Relaxed structures from a DFT study of these cases:
- an As dangling bond (backed by two Ga and one In) with added F near the interface of Al2O3 on In0.5Ga0.5As(110)
- an As dangling bond (backed by two Ga and one In) near the interface of Al2O3 on In0.5Ga0.5As(110)

They can include metastable forms and reference structures, such as a clean host or a free molecule. Learned potentials proposed many of the starting structures, and made any amorphous part.

A periodic cell (Al60As54FGa30H3In24O90, charge -1, net moment 1 μB), relaxed in r2SCAN:
262
Lattice="11.849 0 0 0 12.4576 0 0.4713 -0.3127 30.4117" pbc="T T T"
As 1.741 4.202 0.105
As 7.33 8.237 0.181
As 1.656 8.307 0.169
As 1.682 0.062 0.29
As 7.401 12.189 0.36
As 7.801 4.097 0.475
Ga 3.144 6.285 0.478
Ga 8.843 6.426 0.686
Ga 8.783 10.125 0.705
Ga 9.026 1.71 0.791
Ga 2.76 10.369 0.82
Ga 2.842 2.172 0.858
F 8.825 0.312 2.162
In 0.332 4.288 2.326
In 0.23 8.343 2.387
In 0.172 0.017 2.47
In 6.106 4.204 2.504
As 10.454 6.279 2.542
In 6.047 8.259 2.465
As 4.512 2.112 2.635
As 10.623 2.228 2.617
As 4.438 6.213 2.597
As 4.418 10.322 2.621
As 10.412 10.367 2.565
In 5.975 12.402 2.571
As 1.748 -0.014 4.605
As 7.642 0.02 4.635
Ga 9.086 2.087 4.6
As 1.748 4.177 4.578
As 7.696 4.159 4.607
Ga 9.056 6.244 4.619
As 1.726 8.281 4.581
As 7.667 8.311 4.564
Ga 9.024 10.401 4.617
Ga 3.099 2.088 4.68
Ga 3.134 6.227 4.665
Ga 3.079 10.354 4.685
In 0.145 -0.001 6.673
In 6.071 -0.001 6.723
As 10.392 2.068 6.719
In 0.141 4.142 6.651
In 6.093 4.142 6.689
As 4.49 6.219 6.725
As 10.392 6.217 6.712
In 0.13 8.297 6.653
In 6.096 8.29 6.666
As 4.487 10.363 6.713
As 10.388 10.38 6.69
As 4.469 2.077 6.752
As 1.724 8.291 8.746
As 1.737 -0.014 8.768
As 7.665 -0.008 8.812
Ga 3.09 2.074 8.811
Ga 9.039 2.062 8.796
As 1.72 4.143 8.766
As 7.67 4.131 8.799
Ga 3.094 6.216 8.76
Ga 9.039 6.208 8.792
As 7.684 8.287 8.764
Ga 3.102 10.362 8.75
Ga 9.035 10.377 8.756
As 4.474 6.194 10.811
In 6.075 8.262 10.832
In 11.992 8.288 10.841
As 4.497 10.352 10.784
As 10.379 10.363 10.831
In 6.058 -0.003 10.888
In 11.995 -0.019 10.851
As 4.451 2.056 10.901
As 10.384 2.056 10.889
In 6.071 4.119 10.88
In 11.999 4.118 10.873
As 10.398 6.198 10.885
Ga 3.176 10.342 12.846
Ga 8.934 10.374 12.839
As 1.773 -0.067 12.922
As 1.777 4.111 12.948
Ga 3.125 6.192 12.862
As 7.632 8.25 12.945
As 1.771 8.278 12.9
As 7.605 0.009 13.003
Ga 3.129 2.025 13.01
Ga 9.001 2.052 12.96
As 7.625 4.132 13.007
Ga 9.019 6.193 12.954
In 11.866 -0.102 14.861
In 11.968 8.345 14.944
As 10.274 10.302 14.858
As 4.592 10.406 14.86
As 10.464 2.059 14.976
In 12.055 4.111 15.038
As 4.391 6.175 14.977
As 10.45 6.188 15.003
In 6.016 8.226 15.028
In 6.015 4.096 15.114
As 4.462 2.009 15.159
In 6.25 0.007 15.297
Ga 2.627 6.459 16.688
Ga 3.058 10.341 16.737
As 1.614 -0.085 16.925
Ga 8.92 10.27 16.921
Ga 2.806 2.032 17.024
As 7.923 3.846 16.985
Ga 9.026 6.033 17.008
As 1.421 8.509 17.15
As 7.572 8.066 17.168
Ga 9.59 1.788 17.296
As 1.505 4.263 17.327
As 7.815 -0.01 17.441
H 4.034 10.489 17.976
H 7.159 3.996 18.287
O 3.591 6.613 18.334
O 10.32 9.967 18.286
O 10.819 2.8 18.462
O 3.395 1.425 18.91
O 9.973 5.526 18.87
O 10.456 0.462 19.051
Al 11.338 4.418 19.108
O 4.973 4.032 19.151
Al 10.967 11.32 19.212
Al 2.093 0.118 19.294
Al 3.78 5.251 19.406
Al 3.85 7.814 19.592
Al 7.025 8.413 19.621
O 5.146 8.997 19.582
Al 9.727 9.072 19.719
O 8.034 9.844 19.681
O 0.778 11.155 19.73
O 8.747 7.631 19.889
Al 11.155 1.796 19.975
Al 4.011 2.651 20.01
O 6.253 11.533 20.073
O 2.765 4.053 20.245
O 1.095 1.335 20.283
Al 8.989 5.996 20.265
Al 4.839 10.584 20.336
O 3.181 11.245 20.252
O 5.924 2.264 20.431
Al 6.233 3.98 20.412
O 0.694 5.663 20.421
O 2.282 8.328 20.359
O 7.336 5.354 20.547
O 4.503 6.465 20.538
Al 1.865 10.073 20.536
O 11.278 8.509 20.654
Al 6.298 0.638 20.777
O 10.924 3.575 20.752
O 10.054 10.709 20.765
Al 8.083 11.163 20.77
Al 0.771 7.358 20.908
O 8.03 0.488 21.123
O 6.675 7.914 21.396
Al 1.647 4.575 21.511
Al 5.919 6.287 21.622
O 10.654 1.16 21.704
O 3.529 2.112 21.691
Al 1.838 1.747 21.818
O 5.431 4.466 21.931
O 9.81 5.893 21.887
Al 11.161 9.912 21.974
O 5.215 0.37 22.086
O 4.955 10.15 22.109
Al 8.994 1.371 22.249
O 1.168 9.925 22.153
Al 10.194 4.159 22.263
O 7.741 10.443 22.396
O 1.119 3.166 22.541
O 8.724 3.106 22.619
Al 6.432 9.22 22.558
O 2.608 5.406 22.728
O 0.55 7.039 22.718
O 1.389 0.458 22.973
Al 4.799 1.929 23.017
Al 10.61 7.106 23.023
Al 11.441 0.381 23.081
O 5.181 6.557 23.191
O 10.396 8.834 23.168
O 11.015 11.195 23.299
Al 4.732 11.566 23.255
Al 4.306 4.99 23.358
O 8.928 0.395 23.725
O 11.111 4.346 23.746
Al 1.944 9.621 23.719
O 2.873 8.14 23.828
O 6.434 1.923 23.895
Al 1.943 6.58 23.933
Al 7.943 11.344 23.954
Al 7.575 3.26 24.129
O 4.25 3.377 24.059
O 3.178 10.855 24.14
O 4.06 0.691 24.167
O 6.107 8.705 24.191
O 6.246 11.654 24.187
Al 0.445 2.951 24.335
O 11.158 1.515 24.394
Al 4.504 7.613 24.421
Al 2.317 0.518 24.505
O 10.107 6.676 24.644
Al 10.696 9.983 24.595
O 6.902 4.716 24.664
O 3.571 5.987 24.923
O 0.672 9.616 24.906
O 8.841 10.215 24.947
O 2.04 2.195 24.972
Al 5.996 0.618 25.296
Al 9.472 1.232 25.267
Al 11.213 5.293 25.293
O 8.802 2.884 25.364
O 0.883 6.36 25.405
Al 3.666 2.753 25.597
O 12.073 3.8 25.89
Al 6.529 8.475 25.911
O 2.006 -0.251 26.049
O 7.721 0.429 25.971
Al 3.292 10.993 25.989
O 7.498 6.977 26.075
O 4.798 8.132 26.141
Al 9.248 6.991 26.178
O 5.015 1.788 26.332
Al 6.828 5.275 26.3
O 4.911 11.421 26.277
O 10.756 10.271 26.358
Al 3.748 5.569 26.658
O 2.959 3.947 26.756
O 10.166 5.599 26.779
O 2.497 9.661 26.822
Al 0.631 9.901 26.774
Al 8.966 10.06 26.778
O 10.071 1.398 26.912
O 7.116 9.792 26.919
O 5.342 5.388 27.077
Al 8.969 3.034 27.174
Al 1.152 6.786 27.161
Al 1.292 3.629 27.308
O 9.424 8.336 27.292
O 2.872 6.923 27.444
O 7.722 4.302 27.504
Al 3.711 8.529 27.54
O 12.115 8.239 27.594
Al 5.734 10.712 27.678
Al 7.915 0.315 27.759
Al 1.728 0.275 27.865
O 0.908 1.934 27.862
O 9.082 11.438 27.933
O 0.707 5.245 27.967
O 0.486 11.39 27.97
Al 4.945 1.213 28.079
O 6.239 -0.126 28.238
O 3.384 0.535 28.179
Al 11.048 1.808 28.308
O 7.998 1.98 28.259
O 10.383 3.471 28.353
Al 10.822 5.176 28.381
O 4.716 9.568 28.476
Al 10.628 8.223 28.647
Al 10.709 11.426 28.791
Al 6.938 3.308 28.892
O 5.402 2.564 29.042
O 10.482 6.577 29.365
O 10.701 0.616 29.535
O 10.542 9.779 29.493
H 4.71 6.025 29.765

A periodic cell (Al60As54FGa30H3In24O90), relaxed in r2SCAN:
262
Lattice="11.849 0 0 0 12.4576 0 0.4713 -0.3127 30.4117" pbc="T T T"
As 1.626 4.093 0.177
As 1.616 8.239 0.212
As 7.403 8.275 0.176
As 7.631 12.138 0.254
As 1.591 12.413 0.342
As 7.858 4.076 0.429
Ga 3.059 6.174 0.505
Ga 9.058 1.694 0.594
Ga 8.879 6.423 0.666
Ga 8.988 10.099 0.653
Ga 2.718 2.053 0.902
Ga 2.705 10.304 0.873
F 7.443 12.069 2.099
In 0.141 4.064 2.358
In 0.215 8.235 2.443
In 6.144 4.169 2.473
In 6.087 8.211 2.453
In 0.149 12.338 2.55
As 10.39 1.949 2.64
As 4.436 2.142 2.65
As 4.439 6.163 2.574
As 10.418 6.181 2.57
As 4.382 10.227 2.66
As 10.383 10.267 2.66
In 5.609 12.401 3.257
As 1.64 4.107 4.581
As 7.638 4.101 4.637
Ga 3.102 6.135 4.645
Ga 9.023 6.173 4.648
As 1.687 8.188 4.632
As 7.613 8.223 4.607
Ga 8.97 2.019 4.701
Ga 3.024 2.07 4.726
Ga 3.022 10.255 4.735
Ga 8.965 10.294 4.698
As 1.724 12.383 4.661
As 7.61 12.396 4.925
In 0.105 -0.065 6.724
In 6.043 4.086 6.734
In 11.946 4.089 6.703
As 4.424 6.143 6.732
As 10.342 6.154 6.742
In 6.032 8.213 6.709
In 11.939 8.222 6.708
As 10.357 10.311 6.737
As 4.412 2.028 6.791
As 10.355 2.008 6.755
As 4.433 10.294 6.763
In 5.989 -0.06 6.971
As 1.694 -0.068 8.809
Ga 9.004 2.015 8.844
As 1.671 4.092 8.807
As 7.629 4.077 8.828
Ga 3.05 6.157 8.788
Ga 8.992 6.155 8.824
As 1.682 8.229 8.79
As 7.635 8.23 8.79
Ga 3.047 10.302 8.801
Ga 8.999 10.309 8.805
Ga 3.035 2.027 8.854
As 7.651 -0.065 8.958
As 4.441 6.148 10.825
As 4.456 10.304 10.821
In 11.952 -0.064 10.892
As 4.41 2.014 10.925
As 10.348 2.013 10.927
In 6.031 4.072 10.914
In 11.955 4.078 10.918
As 10.353 6.153 10.905
In 6.035 8.218 10.867
In 11.951 8.236 10.885
As 10.345 10.313 10.865
In 6.003 -0.05 10.996
As 1.747 -0.101 12.942
Ga 3.098 6.157 12.88
As 1.742 8.238 12.925
Ga 3.139 10.304 12.886
Ga 8.893 10.339 12.866
Ga 3.093 1.995 13.031
Ga 8.96 2.019 12.998
As 1.749 4.081 12.97
As 7.583 4.094 13.033
Ga 8.971 6.154 12.969
As 7.596 8.216 12.967
As 7.572 -0.028 13.072
In 11.84 -0.124 14.873
In 11.914 8.303 14.942
As 10.252 10.281 14.863
As 4.549 10.375 14.903
As 10.446 2.036 14.99
As 4.367 6.156 14.988
As 10.409 6.152 14.996
In 12.029 4.091 15.056
In 5.988 8.207 15.056
As 4.442 1.993 15.162
In 5.991 4.081 15.155
In 6.205 -0.02 15.352
Ga 2.6 6.46 16.689
Ga 2.973 10.288 16.747
As 1.599 -0.088 16.925
Ga 8.913 10.271 16.927
Ga 2.794 2.034 17.013
As 7.919 3.829 16.998
Ga 9.01 6.024 17.014
As 7.57 8.065 17.17
As 1.333 8.464 17.155
Ga 9.595 1.759 17.313
As 1.501 4.262 17.327
As 7.806 -0.018 17.459
H 3.913 10.373 18.016
H 7.182 3.969 18.317
O 3.589 6.657 18.317
O 10.338 9.994 18.274
O 10.808 2.827 18.443
O 9.981 5.551 18.845
O 3.412 1.453 18.884
O 10.482 0.493 19.007
O 4.986 4.077 19.115
Al 11.346 4.441 19.073
Al 10.995 11.351 19.185
Al 2.115 0.147 19.28
Al 3.799 5.297 19.387
Al 3.874 7.86 19.567
Al 7.051 8.448 19.609
O 5.178 9.034 19.57
Al 9.751 9.109 19.713
O 8.06 9.877 19.677
O 0.8 11.189 19.726
Al 11.18 1.829 19.943
O 8.776 7.668 19.866
Al 4.034 2.692 19.971
O 6.276 11.562 20.055
O 2.787 4.092 20.219
Al 9.011 6.035 20.243
O 1.117 1.374 20.253
O 2.31 8.38 20.341
Al 4.864 10.616 20.324
O 3.21 11.295 20.253
O 5.945 2.306 20.387
Al 6.255 4.024 20.366
O 0.723 5.718 20.403
O 7.358 5.397 20.523
O 4.534 6.509 20.51
Al 1.896 10.12 20.533
Al 6.325 0.68 20.727
O 10.961 3.617 20.725
O 11.29 8.549 20.659
O 10.081 10.758 20.749
Al 8.11 11.204 20.754
Al 0.798 7.409 20.886
O 8.056 0.534 21.08
O 6.711 7.954 21.383
Al 1.669 4.625 21.479
Al 5.952 6.326 21.591
O 10.679 1.196 21.662
O 3.561 2.151 21.655
Al 1.87 1.795 21.779
O 5.457 4.502 21.896
O 9.838 5.941 21.861
Al 11.179 9.961 21.965
O 5.257 0.418 22.052
O 1.186 9.969 22.143
O 4.987 10.184 22.093
Al 9.02 1.416 22.203
Al 10.224 4.209 22.228
O 7.776 10.493 22.389
O 1.153 3.209 22.509
Al 6.472 9.263 22.538
O 8.756 3.15 22.585
O 2.634 5.45 22.702
O 0.58 7.096 22.702
O 1.426 0.504 22.936
Al 11.478 0.428 23.036
Al 4.838 1.98 22.97
Al 10.637 7.165 22.991
O 5.21 6.598 23.16
O 10.419 8.892 23.172
Al 4.765 11.612 23.212
Al 4.334 5.034 23.319
O 11.045 11.25 23.292
O 8.957 0.445 23.681
O 11.145 4.395 23.707
Al 1.961 9.663 23.701
O 2.902 8.19 23.817
O 6.462 1.972 23.87
Al 1.976 6.626 23.903
Al 7.967 11.401 23.947
O 4.285 3.422 24.023
O 4.105 0.738 24.132
Al 7.607 3.308 24.09
O 3.197 10.907 24.101
O 6.15 8.743 24.17
O 6.262 11.69 24.165
O 11.196 1.569 24.344
Al 0.483 3.002 24.283
Al 4.541 7.655 24.39
Al 2.363 0.564 24.459
O 6.942 4.763 24.638
O 10.139 6.72 24.613
Al 10.718 10.05 24.596
O 2.074 2.239 24.937
O 3.61 6.032 24.898
O 0.692 9.68 24.901
O 8.873 10.286 24.958
Al 6.002 0.666 25.25
Al 9.524 1.287 25.198
Al 11.246 5.343 25.249
O 8.839 2.927 25.325
O 0.922 6.397 25.376
Al 3.701 2.8 25.555
O 12.102 3.845 25.843
O 7.744 0.461 25.904
Al 6.567 8.522 25.889
Al 3.328 11.016 25.938
O 2.08 -0.19 26.018
O 7.54 7.026 26.056
Al 9.289 7.038 26.149
O 4.836 8.176 26.112
O 5.016 1.811 26.311
Al 6.869 5.325 26.27
O 4.932 11.45 26.264
O 10.781 10.341 26.38
Al 3.8 5.617 26.63
O 3.007 3.995 26.721
O 10.22 5.655 26.752
O 2.531 9.7 26.791
Al 0.669 9.939 26.757
Al 8.99 10.104 26.791
O 10.102 1.405 26.852
O 7.147 9.833 26.917
Al 9.004 3.072 27.126
O 5.392 5.445 27.063
Al 1.203 6.813 27.124
Al 1.338 3.674 27.234
O 9.467 8.376 27.278
O 2.917 6.966 27.425
O 7.764 4.338 27.468
Al 3.753 8.57 27.5
O 12.167 8.267 27.556
Al 7.928 0.365 27.666
Al 5.755 10.754 27.669
Al 1.788 0.332 27.782
O 0.967 1.979 27.783
O 0.765 5.269 27.939
O 0.552 11.454 27.933
O 9.079 11.485 28.001
Al 4.966 1.252 28.066
O 6.274 -0.076 28.194
Al 11.108 1.857 28.207
O 8.049 2.008 28.219
O 3.406 0.572 28.255
O 10.424 3.503 28.284
Al 10.876 5.205 28.342
O 4.743 9.597 28.461
Al 10.692 8.233 28.608
Al 6.978 3.342 28.842
Al 10.781 11.468 28.754
O 5.444 2.617 28.991
O 10.531 6.594 29.345
O 10.662 9.797 29.444
O 10.77 0.694 29.459
H 4.571 5.86 29.743

A periodic cell (Al60As54FGa30H3In24O90), relaxed in r2SCAN:
262
Lattice="11.849 0 0 0 12.4576 0 0.4713 -0.3127 30.4117" pbc="T T T"
As 1.683 4.215 0.153
As 1.662 8.33 0.182
As 7.386 8.452 0.215
As 1.684 0.082 0.271
As 7.332 0.531 0.401
As 7.593 4.449 0.436
Ga 3.113 6.287 0.497
Ga 8.871 6.584 0.654
Ga 9.207 9.861 0.842
Ga 2.785 10.398 0.806
F 8.76 11.779 0.754
Ga 2.814 2.198 0.866
Ga 8.696 2.39 1.081
In 0.165 0.012 2.412
In 0.242 4.23 2.354
As 10.429 6.287 2.543
In 0.361 8.242 2.455
In 6.076 8.347 2.503
In 5.978 0.102 2.636
In 6.01 4.33 2.59
As 4.396 6.344 2.628
As 4.472 10.429 2.592
As 10.47 2.149 2.675
As 4.46 2.212 2.668
As 10.579 10.289 2.758
As 7.691 0.015 4.626
As 1.707 0.055 4.587
As 1.701 4.224 4.587
As 7.671 4.19 4.629
Ga 9.056 6.261 4.643
As 7.659 8.318 4.607
Ga 3.056 2.149 4.715
Ga 9.038 2.114 4.715
Ga 3.126 6.262 4.713
As 1.774 8.329 4.651
Ga 3.093 10.439 4.659
Ga 9.039 10.369 4.7
In 0.145 0.027 6.691
In 6.075 0.027 6.718
In 0.135 4.182 6.69
In 6.082 4.167 6.734
As 10.386 6.252 6.727
In 0.129 8.329 6.692
In 6.065 8.319 6.702
As 4.474 10.408 6.701
As 10.391 10.41 6.747
As 4.462 2.101 6.754
As 10.393 2.1 6.766
As 4.481 6.234 6.758
As 1.729 0.013 8.779
As 7.652 0.02 8.814
Ga 3.089 2.094 8.829
Ga 9.026 2.086 8.837
As 1.717 4.162 8.787
As 7.666 4.158 8.823
Ga 3.083 6.237 8.794
Ga 9.026 6.24 8.813
As 1.724 8.318 8.771
As 7.666 8.316 8.782
Ga 3.095 10.393 8.758
Ga 9.017 10.403 8.799
As 4.465 6.214 10.83
As 4.488 10.373 10.786
In 6.045 0.017 10.899
In 11.985 0.001 10.868
As 4.443 2.077 10.911
As 10.376 2.075 10.91
In 6.06 4.14 10.905
In 11.988 4.138 10.893
As 10.39 6.22 10.891
In 6.061 8.283 10.856
In 11.983 8.31 10.865
As 10.369 10.385 10.852
As 1.765 -0.049 12.928
Ga 3.113 6.209 12.88
As 1.763 8.296 12.914
Ga 3.163 10.36 12.853
Ga 8.92 10.392 12.857
As 7.592 0.026 13.007
Ga 3.117 2.043 13.022
Ga 8.986 2.067 12.981
As 1.767 4.128 12.958
As 7.616 4.148 13.02
Ga 9.007 6.21 12.965
As 7.624 8.266 12.955
In 11.854 -0.09 14.867
As 10.264 10.316 14.865
As 4.583 10.418 14.859
As 10.454 2.069 14.984
In 12.042 4.121 15.046
As 4.38 6.188 14.986
As 10.442 6.2 15.003
In 6.003 8.238 15.037
In 11.953 8.358 14.954
In 6.005 4.111 15.132
As 4.454 2.024 15.159
In 6.234 0.02 15.303
Ga 2.612 6.471 16.694
Ga 3.046 10.348 16.734
As 1.609 -0.075 16.918
Ga 8.907 10.278 16.926
Ga 2.797 2.043 17.023
As 7.92 3.851 16.987
Ga 9.018 6.039 17.009
As 7.565 8.074 17.164
As 1.407 8.52 17.153
Ga 9.589 1.781 17.308
As 1.498 4.273 17.326
As 7.801 -0.003 17.441
H 4.025 10.492 17.968
H 7.158 4.01 18.287
O 3.582 6.625 18.333
O 10.315 9.977 18.281
O 10.815 2.808 18.455
O 3.39 1.435 18.897
O 9.971 5.535 18.86
O 10.451 0.472 19.038
O 4.971 4.042 19.138
Al 11.336 4.426 19.099
Al 10.964 11.33 19.206
Al 2.09 0.126 19.286
Al 3.778 5.26 19.401
Al 3.848 7.824 19.591
Al 7.022 8.425 19.612
O 5.142 9.009 19.58
Al 9.724 9.08 19.714
O 8.033 9.853 19.677
O 0.776 11.164 19.72
O 8.743 7.64 19.873
Al 11.154 1.805 19.969
Al 4.012 2.659 19.998
O 6.252 11.542 20.068
O 2.765 4.059 20.237
O 3.179 11.257 20.247
O 1.092 1.344 20.271
Al 8.987 6.007 20.254
Al 4.837 10.596 20.334
O 5.923 2.271 20.412
Al 6.233 3.987 20.394
O 0.694 5.672 20.415
O 2.28 8.34 20.354
O 7.335 5.363 20.537
O 4.505 6.472 20.531
Al 1.862 10.085 20.529
O 10.926 3.583 20.742
O 11.269 8.515 20.654
Al 6.302 0.649 20.765
O 10.054 10.72 20.76
Al 8.083 11.173 20.764
Al 0.769 7.368 20.899
O 8.033 0.498 21.113
O 6.676 7.922 21.386
Al 1.647 4.582 21.501
Al 5.925 6.292 21.608
O 10.651 1.167 21.697
O 3.532 2.11 21.678
Al 1.839 1.752 21.805
O 5.434 4.468 21.918
O 9.808 5.904 21.876
Al 11.154 9.919 21.972
O 5.238 0.385 22.09
O 1.161 9.934 22.145
O 4.96 10.168 22.109
Al 8.993 1.378 22.244
Al 10.192 4.17 22.247
O 7.742 10.45 22.391
O 1.122 3.17 22.531
Al 6.432 9.228 22.543
O 8.723 3.116 22.606
O 2.613 5.41 22.719
O 0.552 7.05 22.711
O 1.384 0.464 22.959
Al 4.804 1.937 23.006
Al 10.61 7.116 23.011
Al 11.437 0.387 23.074
O 5.187 6.562 23.177
O 10.391 8.842 23.17
Al 4.314 4.994 23.343
O 11.007 11.203 23.302
Al 4.745 11.584 23.26
O 8.917 0.406 23.724
O 11.11 4.353 23.728
Al 1.943 9.624 23.703
O 2.878 8.145 23.825
O 6.442 1.94 23.902
Al 1.948 6.584 23.915
Al 7.95 11.343 23.944
O 4.254 3.381 24.048
Al 7.585 3.28 24.112
O 3.171 10.866 24.117
O 4.056 0.707 24.157
O 6.107 8.718 24.178
O 6.259 11.677 24.202
Al 0.439 2.951 24.313
O 11.152 1.518 24.389
Al 4.512 7.615 24.407
Al 2.316 0.518 24.484
O 6.9 4.736 24.637
O 10.113 6.68 24.636
Al 10.694 9.991 24.598
O 3.59 5.986 24.916
O 0.67 9.62 24.895
O 2.034 2.194 24.965
O 8.843 10.226 24.957
Al 6.051 0.657 25.291
Al 9.462 1.241 25.268
Al 11.216 5.297 25.272
O 8.802 2.901 25.354
O 0.898 6.348 25.388
Al 3.67 2.738 25.575
O 12.061 3.801 25.868
Al 6.542 8.486 25.888
O 2.008 -0.253 26.029
O 7.748 0.442 26.005
Al 3.284 10.98 25.96
O 7.509 6.987 26.062
O 4.824 8.104 26.134
Al 9.26 6.995 26.17
O 5.022 1.781 26.33
Al 6.835 5.293 26.269
O 4.897 11.38 26.271
O 10.759 10.265 26.373
Al 3.773 5.555 26.645
O 2.97 3.939 26.739
O 10.191 5.614 26.779
O 2.514 9.629 26.784
Al 0.651 9.882 26.754
Al 8.962 10.069 26.79
O 10.059 1.428 26.912
O 7.118 9.785 26.921
O 5.363 5.34 27.091
Al 1.182 6.759 27.135
Al 8.986 3.039 27.166
Al 1.297 3.614 27.256
O 9.431 8.334 27.297
O 2.897 6.906 27.446
O 7.746 4.334 27.473
Al 3.732 8.518 27.512
O 12.142 8.211 27.567
Al 5.726 10.699 27.666
Al 1.721 0.269 27.824
Al 7.929 0.32 27.815
O 0.919 1.938 27.83
O 0.73 5.226 27.956
O 0.546 11.328 27.956
O 9.075 11.404 27.999
Al 4.938 1.191 28.067
O 6.228 -0.138 28.222
O 3.372 0.525 28.186
O 7.971 2.024 28.249
Al 11.059 1.796 28.312
O 10.382 3.472 28.38
Al 10.847 5.166 28.371
O 4.719 9.546 28.482
Al 10.667 8.209 28.603
Al 6.886 3.357 28.798
Al 10.76 11.406 28.782
O 5.4 2.537 29.052
O 10.493 6.576 29.364
O 10.804 0.558 29.456
O 10.639 9.731 29.525
H 4.697 5.966 29.801
